Relaxed surfaces of Ag2CdGeS4 (I-4)

Miller indices refer to the conventional cell with roughly a = 5.8 Å, c = 10.7 Å. A slab's termination, or an adsorbate's site, needn't be the most stable one. Unless it was free, the lattice is the bulk crystal's, which may come from another functional.

A (101) slab (6 Ag, 3 Cd, 3 Ge and 12 S atoms), relaxed in r2SCAN+rVV10 with the first 10 atoms held:
24
Lattice="5.7677 0 0 -2.8838 6.1726 0 0 0 28.8896" pbc="T T F"
S 1.296 5.329 11.491
Ag 2.884 3.478 12.3
S 1.304 1.623 13.116
Ag 0 5.891 13.574
S -1.296 3.853 14.284
Ge 0 2.131 14.849
S 4.464 0.413 15.407
Cd 2.884 4.543 16.124
S 1.296 2.634 16.59
Ag 2.884 0.783 17.399
S 0.881 4.313 7.745
Ag 2.776 5.663 8.143
Ag 2.571 2.872 8.83
S 1.689 0.544 9.233
Ge 0.018 4.87 9.723
S -1.29 3.151 10.307
Cd -0.025 1.09 11.101
S -1.549 5.079 18.164
Ag 0.221 3.387 18.855
S 4.638 1.263 19.173
Ge 2.981 5.695 19.969
Cd 2.667 1.846 20.567
S 1.646 4.1 20.711
S 1.35 0.086 21.632

A (110) slab (12 Ag, 6 Cd, 6 Ge and 24 S atoms), relaxed in r2SCAN+rVV10:
48
Lattice="8.1567 0 0 0 10.9151 0 0 0 26.6351" pbc="T T F"
S 0.061 4.385 7.238
S 4.37 9.774 7.313
Ag 2.987 8.045 8.051
Cd 1.285 2.645 8.196
S 6.534 7.034 8.808
S 5.742 1.561 9.04
Ge 8.115 5.553 9.112
Ge 4.165 10.883 9.139
S 2.033 0.787 9.432
S 2.02 6.439 9.448
Ag 4.646 5.814 9.724
Ag 7.471 0.105 9.905
S 8.063 4.235 10.972
Ag 6.063 7.997 11.061
S 4.241 9.762 11.116
Ag 1.894 2.678 11.187
Cd 2.23 8.243 11.236
Cd 6.088 2.653 11.305
S 4.005 4.124 11.436
S 0.017 9.455 11.637
Ag 0.029 5.472 13.217
S 5.865 6.686 13.245
S 1.826 1.279 13.316
Ge 4.032 5.403 13.268
S 2.253 6.736 13.319
Ag 4.049 0.015 13.418
S 6.37 1.228 13.39
Ge 0.047 10.86 13.367
S 4.062 3.997 14.998
S 0.073 9.581 15.199
Cd 6.147 8.11 15.33
Cd 1.848 2.785 15.399
Ag 2.184 8.136 15.448
S 7.995 4.304 15.519
Ag 6.172 2.539 15.574
S 4.172 9.692 15.663
Ag 4.764 5.562 16.73
Ag 7.589 0.356 16.911
S 2.059 0.982 17.187
S 2.045 6.245 17.203
Ge 4.12 0.095 17.523
Ge 8.07 5.425 17.496
S 6.493 7.019 17.595
S 5.701 1.577 17.827
Cd 2.793 8.103 18.439
Ag 1.091 2.587 18.584
S 7.865 4.317 19.322
S 4.017 9.842 19.397

A (101) slab (12 Ag, 6 Cd, 6 Ge and 24 S atoms), relaxed in r2SCAN+rVV10 with the first 22 atoms held:
48
Lattice="6.8131 0 0 -1.9304 10.451 0 0 0 29.6985" pbc="T T F"
S -0.092 1.796 11.491
S 2.349 7.022 11.491
Ag 4.372 1.141 12.3
Ag 0 6.366 12.3
S 3.36 3.357 13.116
S -1.012 8.583 13.116
Ag 0.965 2.732 13.574
Ag 3.407 7.958 13.574
S -0.333 4.769 14.284
S 2.108 9.994 14.284
Ge 4.372 4.324 14.849
Ge 0 9.549 14.849
S 0.926 1.007 15.407
S 3.367 6.232 15.407
Cd 5.337 0.69 16.124
Cd 0.965 5.915 16.124
S 4.28 2.937 16.59
S -0.092 8.162 16.59
Ag 1.93 2.281 17.399
Ag 4.372 7.507 17.399
S 0.919 4.498 18.215
S 3.36 9.723 18.215
S 1.505 7.676 7.82
S 5.678 2.588 7.881
Ag 6.146 0.307 8.223
Ag -0.369 6.737 8.949
Ag 3.596 1.801 9.046
S 1.978 3.684 9.025
S 4.58 8.628 9.187
Ge 2.381 8.333 9.645
Ge -0.063 3.197 9.708
S 1.424 10.25 10.424
S 5.696 5.029 10.47
Cd 3.217 4.741 10.89
Cd -1.021 9.989 10.931
Ag 5.394 3.675 18.689
Ag 1.07 8.801 18.728
S 1.694 0.525 19.244
S 3.976 5.766 19.26
Ge 6.374 0.332 19.885
Ge 1.903 5.296 20.016
Cd 3.021 2.174 20.515
Cd 5.111 7.413 20.598
S 5.496 2.178 20.692
S 0.781 7.151 20.672
Ag 2.433 8.629 21.421
S 1.963 4.012 21.748
S 4.587 9.523 21.773

A (103) slab (8 Ag, 4 Cd, 4 Ge and 16 S atoms), relaxed in r2SCAN+rVV10 with the first 13 atoms held:
32
Lattice="5.7677 0 0 -2.8838 10.2291 0 0 0 28.2476" pbc="T T F"
Cd 2.884 4.368 11.816
S 1.58 6.495 12.212
Ge 2.884 8.263 12.585
S 1.588 10.037 12.954
Ag 0 1.929 13.354
S 4.188 3.809 13.907
Ag 0 5.824 14.124
S -1.588 7.831 14.345
Cd 0 9.719 14.893
S 1.58 1.617 15.289
Ge 2.884 3.384 15.662
S 1.588 5.159 16.031
Ag 2.884 7.279 16.432
S 0.936 3.274 7.605
Ag 2.712 1.75 8.189
Ag 2.706 4.524 8.618
S 4.645 0.873 9.213
Ge -0.066 2.778 9.54
S -1.138 4.752 10.001
S -1.916 8.76 10.675
Ag -0.277 7.041 10.793
Ag 2.826 0.241 10.921
S 1.328 2.45 11.285
S 1.359 9.216 16.998
Ag -0.022 1.157 17.224
Cd -0.432 5.101 17.447
S 4.022 3.022 17.547
S -1.446 7.114 18.499
Ge -0.006 8.804 18.699
S 1.768 0.5 19.081
Cd 2.897 9.399 19.933
S 0.984 8.236 20.591

A (112) slab (8 Ag, 4 Cd, 4 Ge and 16 S atoms), relaxed in r2SCAN+rVV10 with the first 12 atoms held:
32
Lattice="6.8131 0 0 0 8.1567 0 0 0 27.1847" pbc="T T F"
Ag 1.93 0 11.225
Ag 5.337 2.039 11.225
Ge 1.93 4.078 11.225
Cd 5.337 6.118 11.225
S 1.838 4.084 13.451
S 5.297 1.838 13.734
S 5.29 6.319 13.743
S 1.597 8.151 13.773
Ge 6.302 0 14.492
Cd 2.896 2.039 14.492
Ag 6.302 4.078 14.492
Ag 2.896 6.118 14.492
S 3.634 6.496 6.878
S 6.669 0.026 7.118
S 3.671 1.964 7.124
Ge 4.589 0.056 7.906
Ag 3.887 4.353 8.023
Cd 1.463 1.597 8.123
Ag 1.521 6.571 8.127
S 4.32 0.003 10.153
S 0.909 5.888 10.42
S 0.902 2.258 10.464
S 4.038 4.066 10.544
S 6.214 0.005 16.724
S 2.843 2.135 17.017
S 5.726 4.049 17.011
S 2.762 5.776 17.005
Ag 0.456 2.233 17.22
Ag 3.726 8 17.184
Cd 0.369 5.948 17.346
Ge 3.711 3.972 18.1
S 3.601 3.975 20.138
